Relaxed structures from a DFT study of interstitial H near the interface of nitrided SiO2 on the polar faces of 4H-SiC

They can include metastable forms and reference structures, such as a clean host or a free molecule. Learned potentials proposed many of the starting structures, and made any amorphous part.

A periodic cell (C166H7N26O124Si244, charge +2, net moment 1 μB), relaxed in HSE06:
567
Lattice="10.6704 11.089 0 -11.524 11.089 0 -0.4669 -0.38 26.8402" pbc="T T T"
C -3.532 11.787 0.568
C 7.562 11.787 0.562
C 3.289 7.291 0.709
C 0.205 7.944 0.699
C -9.492 13.148 0.732
C 1.607 13.15 0.739
C 2.863 18.377 0.708
C -0.22 19.029 0.696
C -0.967 2.937 0.821
C -4.759 6.515 0.769
C -1.391 14.026 0.828
C -5.185 17.605 0.769
C 1.216 5.058 0.887
N -2.721 8.786 0.919
N 8.374 8.784 0.917
N -5.689 9.564 0.901
N 5.405 9.567 0.9
N -0.551 10.97 0.931
N 10.545 10.967 0.925
C 0.789 16.145 0.896
N -1.848 5.823 1.035
N -8.645 10.247 0.969
N 2.45 10.25 0.974
N -6.514 12.465 0.955
N 4.58 12.466 0.957
N -4.425 14.696 1.003
N 6.669 14.696 1.002
N -7.327 15.373 1.003
N 3.768 15.372 1.008
N -2.275 16.91 1.041
Si -6.069 7.852 1.305
Si 5.027 7.854 1.304
Si -1.049 9.287 1.319
Si -3.991 10.007 1.279
Si 7.104 10.007 1.275
Si -1.792 12.222 1.333
Si 9.303 12.221 1.325
Si 1.566 19.636 1.347
Si -1.477 20.373 1.313
Si 0.766 3.331 1.441
Si 2.947 5.517 1.444
Si -3.05 7.075 1.423
Si 1.992 8.55 1.351
Si -6.956 10.757 1.385
Si 4.139 10.758 1.389
Si -9.945 11.412 1.376
Si 1.152 11.414 1.384
Si -4.839 12.99 1.373
Si 6.256 12.991 1.371
Si -7.762 13.677 1.382
Si 3.334 13.677 1.391
Si 2.52 16.604 1.45
Si -3.477 18.163 1.426
Si -2.321 4.135 1.452
Si -0.16 6.249 1.485
Si 0.341 14.419 1.452
Si -2.746 15.223 1.458
Si -5.679 15.866 1.458
Si 5.416 15.866 1.46
Si -0.587 17.336 1.49
C -6.105 7.772 3.22
C 4.993 7.774 3.218
C 1.99 8.499 3.249
C -0.971 9.241 3.234
C -3.967 10.03 3.208
C 7.128 10.029 3.204
C -1.839 12.223 3.24
C 9.256 12.222 3.23
C 1.565 19.584 3.247
C -1.398 20.325 3.228
C 0.746 3.334 3.308
C -2.266 4.088 3.319
C 2.882 5.566 3.312
C -0.12 6.288 3.337
C -3.119 7.057 3.298
C -6.955 10.733 3.271
C 4.14 10.735 3.276
C -9.946 11.468 3.266
C 1.151 11.47 3.277
C -4.811 12.945 3.265
C 6.282 12.946 3.264
C -7.811 13.681 3.277
C 3.285 13.681 3.288
C 0.32 14.422 3.322
C -2.69 15.176 3.327
C -5.666 15.918 3.324
C 5.428 15.917 3.328
C 2.454 16.652 3.321
C -0.547 17.375 3.344
C -3.545 18.145 3.303
Si 0.299 1.605 3.893
Si 2.453 3.83 3.921
Si -0.55 4.561 3.932
Si -3.54 5.329 3.933
Si 4.583 6.064 3.916
Si 1.59 6.788 3.919
Si -1.408 7.539 3.917
Si -4.399 8.299 3.872
Si 6.697 8.299 3.871
Si -7.389 9.006 3.873
Si 3.708 9.006 3.876
Si 0.722 9.742 3.891
Si -2.259 10.489 3.864
Si 8.838 10.486 3.854
Si -5.248 11.23 3.89
Si 5.849 11.23 3.891
Si -8.238 11.959 3.901
Si 2.859 11.96 3.912
Si -0.127 12.694 3.907
Si -3.116 13.441 3.908
Si 7.98 13.442 3.9
Si -6.098 14.179 3.909
Si 4.997 14.178 3.916
Si 2.026 14.918 3.934
Si -0.976 15.649 3.943
Si -3.966 16.416 3.939
Si 4.154 17.152 3.923
Si 1.163 17.875 3.923
Si -1.834 18.626 3.92
Si 0.295 20.828 3.881
C 0.298 1.609 5.785
C 2.446 3.836 5.805
C -0.55 4.571 5.811
C -3.542 5.327 5.814
C 4.579 6.065 5.803
C 1.586 6.794 5.809
C -1.411 7.541 5.804
C -4.403 8.285 5.781
C 6.693 8.284 5.781
C -7.388 9.005 5.782
C 3.709 9.005 5.785
C 0.727 9.744 5.795
C -2.261 10.487 5.776
C 8.834 10.48 5.762
C -5.25 11.228 5.792
C 5.847 11.228 5.793
C -8.236 11.964 5.795
C 2.861 11.964 5.81
C -0.127 12.7 5.806
C -3.112 13.441 5.805
C 7.983 13.441 5.794
C -6.093 14.183 5.798
C 4.998 14.182 5.811
C 2.017 14.924 5.826
C -0.974 15.657 5.83
C -3.964 16.411 5.825
C 4.147 17.152 5.815
C 1.159 17.881 5.818
C -1.834 18.624 5.813
C 0.298 20.827 5.78
Si 0.734 3.337 6.407
Si -2.265 4.086 6.406
Si 2.874 5.565 6.414
Si -0.129 6.306 6.41
Si -3.119 7.052 6.418
Si -6.103 7.787 6.416
Si 4.992 7.785 6.417
Si 2.007 8.514 6.425
Si -0.98 9.26 6.416
Si -3.97 10.001 6.407
Si 7.128 10 6.405
Si -6.958 10.732 6.41
Si 4.141 10.728 6.414
Si -9.945 11.462 6.395
Si 1.155 11.466 6.419
Si -1.834 12.205 6.413
Si 9.261 12.2 6.391
Si -4.821 12.949 6.416
Si 6.279 12.949 6.417
Si -7.799 13.691 6.409
Si 3.293 13.687 6.43
Si 0.308 14.424 6.426
Si -2.688 15.168 6.423
Si -5.675 15.913 6.42
Si 5.425 15.914 6.423
Si 2.442 16.653 6.429
Si -0.551 17.391 6.424
Si -3.548 18.141 6.418
Si 1.58 19.608 6.418
Si -1.408 20.35 6.408
C -1.41 1.107 8.273
C 0.734 3.34 8.292
C -2.271 4.092 8.28
C -5.249 4.825 8.314
C 2.875 5.565 8.295
C -0.135 6.312 8.289
C -3.117 7.049 8.314
C -6.105 7.782 8.31
C 4.99 7.78 8.311
C -9.092 8.519 8.319
C 2.004 8.515 8.325
C -0.979 9.264 8.312
C -3.972 9.998 8.303
C 7.125 9.998 8.303
C -6.96 10.73 8.31
C 4.139 10.727 8.315
C -9.942 11.458 8.278
C 1.158 11.47 8.317
C -1.831 12.207 8.309
C -4.822 12.953 8.308
C 6.277 12.954 8.31
C -7.794 13.695 8.29
C 3.291 13.691 8.328
C 0.307 14.428 8.325
C -2.689 15.171 8.314
C -5.68 15.913 8.311
C 2.439 16.651 8.327
C -0.553 17.393 8.319
C -3.547 18.139 8.315
C -1.407 20.354 8.305
Si -1.005 2.841 8.859
Si -3.963 3.595 8.929
Si 1.161 5.099 8.884
Si -1.829 5.808 8.927
Si 6.265 6.549 8.935
Si -4.823 6.552 8.936
Si -7.808 7.292 8.94
Si 0.29 8.022 8.948
Si -2.687 8.775 8.934
Si 8.41 8.779 8.93
Si -5.679 9.501 8.937
Si 5.42 9.495 8.941
Si -8.669 10.245 8.944
Si -11.641 10.991 8.926
Si -0.546 10.98 8.941
Si -3.544 11.72 8.929
Si 7.56 11.72 8.927
Si -6.533 12.458 8.931
Si 4.574 12.451 8.929
Si -9.492 13.171 8.88
Si 1.585 13.186 8.937
Si -1.41 13.933 8.912
Si -4.404 14.681 8.923
Si -7.386 15.418 8.941
Si 3.725 15.421 8.94
Si 0.729 16.163 8.927
Si -2.265 16.903 8.922
Si -0.134 19.125 8.934
Si 3.285 7.28 8.951
Si 2.432 10.234 8.953
C -1.013 2.839 10.709
C 1.162 5.111 10.747
C -9.481 13.159 10.742
C -3.956 3.601 10.826
C -1.826 5.805 10.831
C -4.821 6.552 10.835
C -7.815 7.293 10.85
C -2.687 8.783 10.829
C 8.412 8.788 10.827
C -5.687 9.491 10.839
C 5.414 9.484 10.844
C -11.634 11.001 10.833
C -0.538 10.989 10.844
C -3.545 11.727 10.823
C 7.562 11.726 10.826
C 4.574 12.447 10.829
C -6.538 12.459 10.827
C -1.411 13.938 10.812
C -4.406 14.686 10.82
C 0.727 16.166 10.844
C -2.263 16.903 10.828
C -5.257 17.636 10.833
C -0.145 19.131 10.845
C 3.277 7.27 10.858
C 0.276 8.018 10.858
C -8.676 10.239 10.858
C 2.426 10.228 10.861
C 1.587 13.187 10.859
C -7.386 15.419 10.851
C 3.73 15.424 10.853
Si 0.731 3.339 11.136
Si -1.388 1.153 11.428
Si -2.226 4.068 11.43
Si -3.103 7.052 11.428
Si -3.984 10 11.443
Si 7.115 10.008 11.446
Si -1.833 12.206 11.433
Si -4.838 12.959 11.429
Si 6.286 12.967 11.432
Si 3.313 13.684 11.414
Si 0.292 14.424 11.372
Si -2.701 15.167 11.386
Si 2.447 16.665 11.43
Si -0.563 17.415 11.427
Si -3.554 18.155 11.419
Si -5.213 4.832 11.468
Si 2.837 5.542 11.486
Si -0.122 6.277 11.485
Si -6.1 7.764 11.483
Si 4.977 7.754 11.487
Si -9.111 8.518 11.472
Si 1.982 8.488 11.479
Si -0.985 9.273 11.47
Si -6.961 10.734 11.452
Si 4.141 10.718 11.455
Si -9.937 11.493 11.496
Si 1.16 11.451 11.509
Si -7.827 13.692 11.454
Si -5.68 15.918 11.466
Si -1.415 20.391 11.463
C 0.734 3.33 12.86
C -1.367 1.18 13.326
C -2.188 4.053 13.348
C -3.097 7.065 13.292
C -4.003 10.008 13.328
C 7.105 10.02 13.333
C -6.966 10.719 13.341
C 4.137 10.715 13.345
C -1.829 12.23 13.306
C -4.85 12.98 13.296
C 6.271 12.977 13.301
C 3.319 13.693 13.347
C -2.692 15.159 13.319
C -3.55 18.166 13.284
C -5.172 4.842 13.384
C 2.816 5.5 13.423
C -0.13 6.251 13.439
C -6.121 7.736 13.407
C 4.957 7.725 13.41
C -9.13 8.493 13.356
C 1.966 8.47 13.363
C -0.994 9.307 13.379
C -7.842 13.703 13.362
C 0.292 14.441 13.369
C -5.646 15.926 13.382
C 2.444 16.65 13.391
C -0.577 17.427 13.399
C -1.422 20.428 13.374
C -9.936 11.508 13.487
C 1.173 11.461 13.454
Si 2.033 14.916 13.616
Si -1.004 15.694 13.656
Si 0.358 1.846 13.886
Si -2.677 2.364 13.92
Si 2.206 3.736 13.878
Si -0.369 4.383 13.891
Si -3.409 5.34 13.917
Si -7.409 8.996 13.919
Si 3.673 8.98 13.925
Si -2.322 10.527 13.937
Si 8.794 10.578 13.938
Si -5.278 11.254 13.939
Si 5.83 11.258 13.941
Si -3.138 13.425 13.907
Si -3.926 16.456 13.904
Si -1.899 18.734 13.94
Si -1.419 7.577 13.955
Si -4.391 8.27 13.963
Si 6.676 8.284 13.964
Si -8.195 11.984 13.999
Si 2.903 11.955 13.994
Si -0.14 12.684 14.023
Si -6.119 14.22 13.987
Si 5.06 14.23 13.993
Si -6.485 5.994 14.053
Si 4.529 5.966 14.056
Si 1.562 6.725 14.086
Si 0.716 9.703 14.057
Si -10.385 9.753 14.063
Si 1.145 17.857 14.061
C 0.734 3.299 15.175
H -4.385 8.265 15.443
H 6.706 8.27 15.443
O -3.133 5.458 15.528
O -7.612 8.944 15.538
O 3.473 8.953 15.543
O -3.142 13.284 15.541
O -3.558 16.527 15.498
O -2.708 2.196 15.556
O -2.569 10.738 15.564
O 8.547 10.746 15.572
O -7.888 12.061 15.619
O 3.214 12.093 15.604
N -2.032 18.855 15.65
O 4.546 5.674 15.691
N -1.595 7.78 15.663
N -5.232 11.511 15.675
N 5.873 11.512 15.678
N -6.156 14.198 15.742
N 4.958 14.204 15.739
O 4.12 16.76 15.678
N 0.728 9.424 15.8
C -0.059 12.882 15.837
N 1.227 17.867 15.82
N 0.305 20.487 15.798
N 1.634 6.797 15.861
Si -3.614 11.846 16.185
Si 7.496 11.853 16.19
H 0.718 3.27 16.263
Si -8.961 8.431 16.27
Si 2.123 8.441 16.287
Si -6.476 12.562 16.287
Si 4.637 12.566 16.285
Si -2.102 6.322 16.431
H -0.515 13.716 16.361
Si -2.495 17.364 16.384
H 0.396 12.142 16.482
O -1.086 16.466 16.499
O -0.731 5.447 16.688
Si -0.622 8.773 16.695
Si -6.511 15.587 16.736
Si 4.596 15.59 16.735
Si -1.049 19.842 16.687
Si 0.207 17.306 17.133
Si 0.614 6.256 17.183
O -4.97 5.184 17.702
O -2.872 6.772 17.744
O 0.03 7.684 17.714
O -5.381 16.27 17.685
O -0.433 18.697 17.669
O -8.532 8.38 17.794
O 2.563 8.478 17.811
O -1.315 9.698 17.823
O -3.61 11.966 17.759
O 7.486 11.964 17.764
O -7.587 15.02 17.845
O 3.496 15.013 17.82
O -3.196 17.724 17.756
O -1.71 20.758 17.829
O -6.618 12.608 17.898
O 4.481 12.615 17.893
Si -4.209 6.347 18.531
Si -4.591 17.408 18.512
O 1.16 5.657 18.605
O 6.082 7.69 18.645
O 0.708 16.704 18.569
O -5.132 7.665 18.701
O 0.26 0.66 18.835
O -0.076 11.696 18.823
Si -7.528 13.668 18.756
Si 3.583 13.677 18.761
O -9.011 13.059 18.93
O 2.112 13.058 18.982
Si -1.057 10.462 19.224
Si -1.505 21.55 19.224
Si -8.643 8.84 19.328
O -5.04 10.323 19.3
O 6.019 10.339 19.29
O -9.059 10.398 19.311
Si -3.888 11.467 19.266
Si 7.197 11.459 19.265
Si 2.501 8.839 19.369
O 2.15 10.414 19.469
Si -9.807 11.819 19.548
Si 1.338 11.807 19.613
Si -5.564 8.837 19.735
Si 5.586 8.819 19.705
O 8.561 10.784 19.752
O -2.491 10.869 19.765
O -3.639 5.796 19.926
O 3.999 8.684 19.931
O -7.16 8.787 19.943
O -4.076 16.873 19.933
Si 0.693 6.369 20.035
Si 0.252 17.434 20.008
O 0.991 18.898 20.039
O -0.943 6.204 20.123
O 1.45 7.825 20.081
O -4.117 12.804 20.131
O 7.011 12.798 20.138
O -1.378 17.259 20.109
O -6.919 13.856 20.227
O 4.218 13.895 20.215
O -0.367 9.81 20.573
O -0.797 20.907 20.568
O -2.156 3.872 20.846
Si -2.277 5.499 20.753
Si -2.714 16.573 20.758
O -2.598 14.947 20.856
O 6.271 8.46 21.112
O -4.916 8.459 21.152
O -10.072 11.94 21.151
O 0.981 11.961 21.193
Si -3.164 2.694 21.337
Si -3.616 13.775 21.338
O 1.198 5.662 21.404
O 0.774 16.748 21.383
Si -6.404 13.689 21.749
Si 4.716 13.702 21.743
Si -10.871 10.685 21.831
Si 0.206 10.676 21.849
O -4.985 14.461 21.882
O 6.137 14.467 21.885
O -3.482 10.398 22.145
O -2.524 6.096 22.222
O 7.642 10.412 22.166
O -6.085 12.156 22.182
O 5.022 12.163 22.159
O -2.946 17.185 22.221
O -2.445 1.833 22.505
Si -4.488 9.198 22.507
Si 6.638 9.2 22.484
O -2.896 12.904 22.498
O -0.549 0.079 22.767
O -9.828 9.919 22.804
O 1.26 9.917 22.815
O -1.006 11.134 22.783
O -7.536 14.204 22.76
O 3.579 14.208 22.752
Si 1.299 5.777 23.01
Si -2.564 11.401 23.003
Si 8.564 11.42 23.011
Si 0.873 16.856 22.993
O 5.34 9.805 23.222
O -5.754 9.816 23.286
O -3.75 8.137 23.424
O 7.352 8.14 23.424
O 1.844 4.368 23.542
Si -3.36 6.588 23.493
O 2.343 6.918 23.465
Si 4.873 11.313 23.528
O 1.423 15.443 23.514
Si -3.783 17.679 23.492
O 1.916 17.995 23.458
Si -6.234 11.324 23.563
O -4.692 5.692 23.691
O -5.114 16.782 23.692
O -0.511 17.184 23.75
O -0.088 6.11 23.758
O -7.792 11.294 23.897
O 3.315 11.293 23.869
Si 3.192 3.66 24.044
Si 2.769 14.746 24.032
Si -9.061 10.354 24.172
Si 2.047 10.358 24.169
O -2.923 11.087 24.566
O 8.216 11.104 24.576
O -6.514 7.311 24.689
O 4.59 7.31 24.694
O 4.205 4.676 24.786
Si -5.803 5.86 24.84
Si 5.299 5.859 24.842
O -2.452 6.533 24.808
Si -8.109 7.514 24.799
Si 2.996 7.522 24.803
O 5.731 11.931 24.777
O -5.384 11.963 24.807
O 3.772 15.768 24.781
O -2.87 17.621 24.804
O -8.547 9.043 24.936
O 2.571 9.055 24.939
Si -0.968 6.047 25.113
O -10.011 11.225 25.137
O 1.105 11.23 25.142
O -8.874 13.627 25.077
O 2.228 13.63 25.073
Si -1.388 17.13 25.108
O -0.047 2.167 25.234
O -0.467 13.253 25.241
O -2.82 2.359 25.371
O -3.235 13.439 25.372
O -1.12 4.47 25.494
Si -3.919 11.947 25.527
Si 7.186 11.945 25.519
O -1.542 15.556 25.497
Si 1.43 1.656 25.692
Si 1.013 12.748 25.697
Si -1.36 2.91 25.842
Si -1.78 13.996 25.848
O 2.544 6.717 26.146
O -0.299 7.138 26.148
O 2.12 17.796 26.146
O -0.718 18.219 26.146
O -4.994 5.87 26.231
O -5.412 16.96 26.232
H 0.788 4.685 26.638
H 0.361 15.769 26.647
